Relaxed structures: Bi3Ni on amorphous ZrO2

The learned potential PET-MAD made the oxide and the electrode by melting and quenching. DFT then relaxed the atoms toward forces of 0.1 eV/Å.

A periodic stack of oxide and electrode (Bi31Ni10O84Zr42), relaxed in r2SCAN:
167
Lattice="10.5 0 0 0 10.5 0 0 0 27.8476" pbc="T T T"
Zr 6.727 8.543 0.143
Zr 4.148 0.104 0.446
Zr 8.01 1.909 0.419
Zr 3.775 3.482 0.6
O 0.367 5.402 0.684
O 7.207 0.048 0.884
O 7.401 3.875 0.977
O 5.964 6.74 1.121
Zr 9.93 7.012 1.142
O 1.9 2.744 1.194
O 9.789 2.85 1.359
O 4.979 9.021 1.389
O 2.332 10.373 1.369
O 8.178 8.334 1.708
O 4.736 1.705 1.777
O 2.403 7.642 1.782
O 10.438 0.188 1.93
O 4.115 4.915 1.978
Zr 4.273 7.294 2.313
O 8.816 5.78 2.488
Zr 8.486 10.1 2.545
O 7.828 1.746 2.603
Zr 0.876 2.028 2.746
Zr 8.327 3.805 2.857
Zr 1.655 9.092 3.005
O 10.397 7.894 3.076
Zr 5.838 1.399 3.577
O 3.601 8.787 3.744
O 6.762 10.119 3.74
O 6.228 3.506 3.815
O 2.563 3.05 3.853
O 10.139 3.243 3.865
Zr 4.124 4.496 3.97
O 5.264 6.388 4.041
O 1.506 0.522 4.051
O 2.702 5.925 4.183
Zr 9.044 6.773 4.248
O 9.308 10.242 4.471
O 4.249 0.847 4.797
O 8.275 4.769 4.765
O 7.695 7.852 5.248
O 1.462 8.658 5.329
O 10.396 6.124 5.515
O 6.889 1.546 5.558
Zr 2.814 2.144 5.65
O 4.413 3.46 5.742
Zr 3.652 9.482 5.658
Zr 7.586 10.112 5.737
Zr 10.229 3.913 5.837
Zr 1.946 6.456 5.848
Zr 5.787 7.118 5.813
Zr 0.357 10.477 5.904
O 0.662 2.045 6.049
Zr 6.888 3.659 5.961
O 5.677 9.218 6.244
O 3.753 7.415 6.34
O 1.642 4.548 6.458
O 2.452 0.272 6.625
O 6.264 5.449 6.683
O 8.639 3.447 6.909
O 9.179 10.178 6.967
Bi 2.559 2.199 9.15
Bi 5.81 2.109 9.524
Bi 5.128 5.169 9.535
Bi 0.738 8.406 9.608
Bi 3.612 9.247 9.611
Bi 9.852 1.661 10.425
Ni 1.516 0.212 10.508
Bi 2.183 5.264 10.789
Ni 3.992 3.304 11.094
Ni 1.562 2.717 11.521
Bi 7.25 6.194 11.627
Bi 3.416 0.85 12.158
Ni 4.458 5.566 12.231
Bi 4.988 8.173 12.237
Bi 10.063 9.665 12.18
Bi 6.383 3.34 12.328
Bi 10.183 3.808 13.06
Bi 3.1 3.71 13.695
Bi 10.08 6.737 14.28
Bi 2.914 6.912 14.252
Bi 8.557 1.438 14.601
Bi 1.274 0.268 14.692
Bi 6.994 5.343 15.073
Ni 1.2 4.856 15.194
Bi 6.755 8.575 15.261
Ni 0.242 2.602 15.407
Bi 5.471 1.255 15.472
Ni 9.327 4.495 16.025
Ni 7.299 2.839 16.597
Ni 8.744 7.116 16.57
Ni 7.788 0.129 16.808
Bi 10.211 9.364 17.116
Bi 4.231 7.649 17.155
Bi 1.99 3.328 17.263
Bi 0.688 6.203 17.425
Bi 5.144 4.122 17.546
Bi 3.422 0.159 17.605
Bi 9.522 2.093 17.787
Bi 8.14 5.106 18.302
Bi 7.146 8.422 18.322
Bi 6.198 1.264 18.639
O 2.271 6.628 20.845
O 0.924 3.687 20.892
O 5.264 3.859 21.328
O 3.829 9.532 21.332
O 8.375 2.393 21.428
O 9.691 6.619 21.384
O 7.726 8.92 21.487
Zr 0.786 5.522 21.643
O 10.104 0.373 21.794
Zr 7.904 0.281 21.973
Zr 10.305 2.514 22.028
Zr 3.386 7.721 22.033
O 6.061 1.063 22.061
O 3.178 2.174 22.34
Zr 6.906 3.622 22.337
Zr 4.214 0.485 22.641
Zr 3.764 4.064 22.686
Zr 8.383 7.367 22.664
O 4.598 6.295 22.759
O 7.376 5.501 22.908
O 9.912 4.241 22.975
O 2.07 5.285 23.251
O 1.917 8.401 23.258
Zr 0.524 10.055 23.422
O 9.669 8.617 23.648
O 5.432 4.007 23.862
O 7.882 0.182 24
O 10.491 1.665 23.962
O 6.765 7.963 23.964
O 4.506 9.155 23.969
O 2.418 0.2 24.085
O 7.749 2.834 24.202
Zr 5.818 6.303 24.52
O 4.969 1.184 24.613
O 9.049 6.5 24.646
O 3.162 3.517 24.773
Zr 8.99 4.505 24.815
Zr 6.265 9.745 25.014
O 3.779 6.762 25.247
Zr 2.852 8.615 25.169
Zr 9.06 1.245 25.427
Zr 2.773 1.668 25.447
Zr 2.173 5.423 25.376
O 0.043 10.024 25.491
Zr 5.838 2.872 25.559
O 7.06 4.853 25.632
O 1.267 7.349 25.626
O 0.345 4.677 25.707
Zr 9.642 8.05 25.802
O 7.901 9.13 26.234
O 7.075 1.536 26.416
O 6.074 7.1 26.442
O 9.146 3.108 26.515
O 1.195 1.803 26.642
O 2.669 10.022 26.69
O 5.332 9.711 26.785
O 4.098 1.851 27.024
O 5.265 4.111 27.155
O 2.504 4.422 27.169
O 9.419 0.744 27.401
O 8.552 6.718 27.45
Zr 0.485 3.668 27.607
Zr 6.803 5.492 27.628
O 0.043 8.551 27.735
Zr 0.774 10.434 27.701

A periodic stack of oxide and electrode (Bi31Ni10O84Zr42), relaxed in r2SCAN:
167
Lattice="10.5 0 0 0 10.5 0 0 0 27.4582" pbc="T T T"
Zr 6.399 6.165 0.037
O 3.766 3.114 0.072
O 8.823 4.172 0.056
Zr 7.67 2.419 0.204
Zr 1.47 5.497 0.16
Zr 3.571 8.402 0.158
O 0.355 0.919 0.431
Zr 1.872 2.281 0.701
O 5.799 1.648 0.779
O 4.653 6.65 0.762
O 8.269 0.617 0.889
O 6.49 4.239 1.069
O 2.216 7.116 1.311
O 6.497 8.93 1.279
O 7.901 6.567 1.397
O 1.701 4.088 1.628
O 10.444 6.034 1.576
O 3.339 1.209 1.839
Zr 4.827 3.4 1.811
O 9.256 8.979 1.772
Zr 5.265 0.06 2.119
Zr 8.843 4.834 2.114
Zr 9.81 0.611 2.24
O 3.951 8.92 2.234
O 8.647 2.639 2.307
Zr 0.482 7.788 2.506
O 0.944 1.916 2.775
O 0.941 9.801 2.792
O 3.755 4.8 2.923
Zr 3.926 6.886 2.948
Zr 7.525 8.09 2.894
O 5.986 6.745 3.141
O 5.427 2.158 3.233
O 6.852 10.093 3.399
Zr 2.366 0.574 3.556
O 10.144 4.209 3.724
Zr 1.712 3.951 3.774
O 7.572 4.621 3.888
O 1.953 7.344 3.889
O 9.449 7.361 3.85
O 9.27 0.738 4.279
O 4.225 0.039 4.364
O 2.911 2.462 4.399
Zr 8.62 2.872 4.472
O 7.237 8.108 4.948
O 4.3 6.808 4.994
Zr 6.274 5.898 5.065
Zr 4.895 2.467 5.239
O 6.977 1.809 5.411
O 2.035 4.932 5.433
Zr 7.208 10.228 5.394
O 1.678 0.158 5.517
O 5.33 4.286 5.73
Zr 2.289 6.877 5.836
Zr 9.077 7.463 5.904
O 9.902 2.506 6.018
Zr 10.367 0.625 6.108
O 8.988 9.598 6.344
Zr 3.88 10.067 6.328
O 7.815 6.039 6.386
O 0.414 7.191 6.473
O 5.804 9.786 6.652
O 4.114 1.51 6.837
O 3.022 8.413 6.963
Bi 2.363 3.469 8.505
Bi 1.3 0.073 9.156
Bi 8.624 1.115 9.322
Bi 4.238 6.296 9.363
Bi 8.71 7.842 9.622
Bi 5.024 1.26 9.679
Bi 9.961 4.122 9.819
Bi 6.766 4.54 10.028
Ni 4.329 3.731 10.409
Ni 2.502 1.886 10.509
Ni 6.509 7.142 10.816
Ni 9.866 9.905 10.901
Bi 2.192 4.673 11.51
Bi 4.459 8.691 11.495
Bi 0.824 7.874 11.626
Ni 2.001 10.206 11.713
Bi 0.197 1.653 11.947
Ni 4.588 5.897 11.901
Bi 7.053 1.658 12.095
Bi 7.713 9.035 12.39
Ni 5.864 3.929 12.569
Bi 3.849 1.886 12.658
Bi 7.798 5.792 12.88
Ni 5.788 7.509 13.58
Bi 3.656 6.231 14.388
Bi 2.409 9.691 14.507
Ni 6.147 5.191 14.733
Bi 0.441 6.924 14.693
Bi 5.474 10.119 15.233
Bi 9.654 2.19 15.293
Bi 2.408 2.84 15.514
Bi 6.185 2.791 15.495
Bi 9.284 9.566 15.52
Bi 8.952 5.074 16.006
Bi 6.572 7.298 16.183
Ni 1.067 0.59 16.253
Bi 4.563 4.931 17.054
Bi 1.958 8.947 17.666
Bi 9.946 0.103 18.33
Bi 2.415 1.646 18.326
Bi 4.807 10.159 18.253
O 7.674 0.167 20.5
O 7.437 2.985 20.495
O 5.025 6.569 20.713
Zr 6.211 1.461 20.756
O 2.605 4.853 20.806
O 4.57 2.698 21.248
Zr 4.442 4.783 21.404
O 1.019 7.237 21.439
O 7.38 8.122 21.445
O 0.042 10.181 21.545
O 0.017 3.207 21.568
O 5.071 10.388 21.649
Zr 0.892 5.267 21.719
O 9.213 5.413 21.738
Zr 5.251 8.283 21.675
Zr 8.504 3.458 22.05
Zr 8.59 9.796 22.018
O 2.425 0.185 22.331
O 6.685 4.878 22.515
Zr 1.367 8.864 22.527
Zr 0.669 1.502 22.677
Zr 7.887 6.593 22.722
O 3.417 8.077 22.657
O 8.962 1.395 22.809
Zr 4.03 1.302 22.953
O 6.278 1.997 23.019
O 2.398 2.579 23.027
O 9.463 8.117 23.14
O 4.206 5.086 23.416
O 5.943 7.585 23.496
O 1.59 5.297 23.577
O 7.373 9.931 23.674
O 0.559 0.014 24.162
O 8.078 3.493 24.163
O 0.318 3.012 24.323
Zr 5.929 3.976 24.319
Zr 3.264 6.766 24.303
O 1.452 7.832 24.36
Zr 7.685 1.321 24.524
O 8.78 5.957 24.498
O 4.685 0.198 24.633
O 4.174 2.804 24.72
Zr 2.246 3.697 24.801
Zr 10.064 7.466 25.015
Zr 5.922 9.035 24.995
Zr 9.577 4.068 25.563
O 4.24 7.939 25.656
O 6.114 5.238 25.76
O 6.397 2.478 25.851
O 2.764 5.543 25.925
O 8.96 2.002 26.054
Zr 0.861 10.475 26.132
O 7.018 10.473 26.097
O 2.429 1.317 26.248
O 9.675 9.048 26.207
O 0.031 5.95 26.268
O 7.04 7.828 26.311
Zr 4.596 1.454 26.427
O 1.08 3.624 26.636
O 1.829 8.982 26.889
Zr 8.031 9.297 27.441
O 4.54 10.13 27.4

A periodic stack of oxide and electrode (Bi31Ni10O84Zr42), relaxed in r2SCAN:
167
Lattice="10.5 0 0 0 10.5 0 0 0 27.8493" pbc="T T T"
O 5.301 2.395 0.082
Zr 9.731 8.835 0.325
Zr 7.829 5.563 0.377
Zr 4.415 7.23 0.47
O 5.652 8.882 0.507
Zr 0.176 3.874 0.645
O 3.38 0.319 0.654
O 9.287 2.178 0.738
O 1.933 2.547 0.918
Zr 7.205 2.2 1.091
O 8.223 7.566 1.139
O 2.683 8.089 1.085
O 1.634 5.074 1.177
O 5.984 6.163 1.199
O 0.772 10.279 1.158
O 6.123 0.62 1.702
O 0.198 7.683 1.711
O 7.119 4.119 1.823
O 8.727 9.984 1.828
O 4.061 3.863 1.936
O 9.327 5.171 1.88
Zr 6.825 9.256 2.226
Zr 2.697 9.753 2.259
Zr 10.077 0.999 2.527
Zr 1.849 6.555 2.455
O 4.006 6.691 2.659
O 0.125 3.06 2.768
Zr 5.385 5.033 2.866
Zr 2.437 2.917 3.033
O 8.164 1.907 3.062
Zr 9.183 7.096 3.055
O 4.539 9.415 3.201
O 1.647 0.791 3.298
Zr 8.631 3.882 3.455
O 7.152 7.771 3.567
O 4.009 1.879 3.712
O 2.136 8.383 3.845
O 2.548 4.765 3.868
O 0.47 6.329 3.888
O 6.459 3.803 4.121
O 6.973 10.326 4.161
O 8.495 5.646 4.448
O 9.941 0.706 4.533
O 9.494 8.345 4.611
Zr 4.934 0.453 4.721
Zr 4.165 7.598 4.656
O 5.129 5.803 4.833
Zr 8.043 1.283 5.229
O 1.614 2.733 5.289
Zr 1.411 0.693 5.39
O 8.852 3.235 5.422
Zr 0.809 7.702 5.497
Zr 7.53 8.59 5.556
O 3.27 0.071 5.683
O 5.452 8.724 5.688
O 6.055 1.816 5.85
Zr 2.077 4.69 5.822
O 2.685 6.808 5.833
Zr 5.597 3.918 5.976
O 0.863 9.474 6.338
Zr 8.751 5.262 6.429
O 0.314 5.71 6.496
O 8.15 10.257 6.515
O 3.728 4.122 6.678
O 8.151 7.11 6.74
O 7.005 4.528 7.138
Bi 9.831 0.139 8.55
Bi 2.939 9.948 8.998
Bi 6.672 8.84 9.264
Bi 5.384 2.193 9.552
Bi 1.654 2.302 9.648
Bi 8.666 3.033 9.574
Bi 9.834 6.903 9.626
Bi 2.942 6.712 10.07
Ni 7.54 0.789 10.237
Ni 1.05 8.666 10.511
Ni 9.107 9.345 10.549
Ni 5.03 10.395 10.613
Bi 6.174 5.418 11.101
Ni 5.212 7.857 11.206
Ni 7.833 7.388 11.32
Bi 9.933 1.095 11.679
Bi 3.618 2.213 12.109
Bi 3.099 9.2 12.086
Bi 9.241 5.145 12.161
Bi 6.886 9.594 12.404
Bi 2.245 5.13 12.541
Bi 10.076 8.2 12.729
Bi 5.046 5.497 13.883
Bi 5.589 1.456 14.765
Bi 4.986 8.563 14.855
Bi 9.524 2.885 15.337
Bi 8.567 10.478 15.51
Bi 2.519 0.879 15.67
Ni 7.23 2.401 16.538
Bi 5.589 4.395 16.744
Ni 6.337 0.008 17.061
Ni 4.539 2.065 17.106
Bi 2.195 3.345 17.387
Bi 5.587 7.905 17.723
Bi 0.235 9.635 17.72
Ni 8.985 1.183 17.811
Bi 8.968 3.824 18.14
Bi 3.788 10.31 18.337
Bi 6.411 1.88 18.997
Bi 7.876 9.533 19.02
Bi 0.519 1.693 19.39
O 8.56 5.158 21.149
O 5.03 9.151 21.134
O 3.591 2.254 21.284
O 2.673 7.458 21.291
O 0.583 9.613 21.391
O 1.241 4.46 21.494
O 4.649 5.44 21.499
Zr 4.164 0.393 21.721
O 6.598 7.295 21.727
Zr 3.157 4.082 21.8
O 8.431 0.082 22.148
Zr 6.85 5.305 22.152
Zr 4.441 7.39 22.17
O 9.379 2.577 22.299
O 6.42 3.337 22.306
Zr 6.899 9.216 22.315
Zr 9.961 4.609 22.422
Zr 1.294 8.126 22.518
Zr 10.454 0.606 22.586
O 5.905 0.596 22.676
Zr 7.575 1.903 22.983
O 3.052 9.892 23.006
O 0.124 6.593 23.344
O 1.361 1.8 23.457
O 5.392 8.584 23.722
O 3.09 4.213 23.779
O 8.07 5.158 23.776
O 2.97 7.383 23.947
O 0.492 9.492 23.895
O 5.524 5.896 24.063
O 7.92 8.57 24.065
O 10.385 4.122 24.445
O 9.14 0.852 24.506
Zr 1.634 3.137 24.838
O 7.42 2.619 24.868
Zr 3.617 9.202 24.865
Zr 9.467 9.398 25.167
Zr 6.756 4.511 25.286
Zr 3.799 5.755 25.263
Zr 0.058 5.974 25.428
Zr 6.53 8.149 25.558
O 1.822 5.228 25.782
O 5.314 9.991 25.809
O 4.875 4.108 25.884
O 4.457 7.599 26.147
O 2.358 10.058 26.094
Zr 8.81 1.921 26.298
O 2.854 2.294 26.313
O 10.409 7.874 26.295
O 7.063 6.29 26.399
O 0.344 2.611 26.598
O 8.023 8.912 26.643
O 10.067 0.077 26.818
O 7.675 3.741 27.119
O 7.322 0.988 27.235
O 9.766 5.268 27.175
Zr 1.555 0.879 27.333
O 3.733 5.576 27.444
Zr 5.247 0.347 27.63
Zr 3.724 3.55 27.733
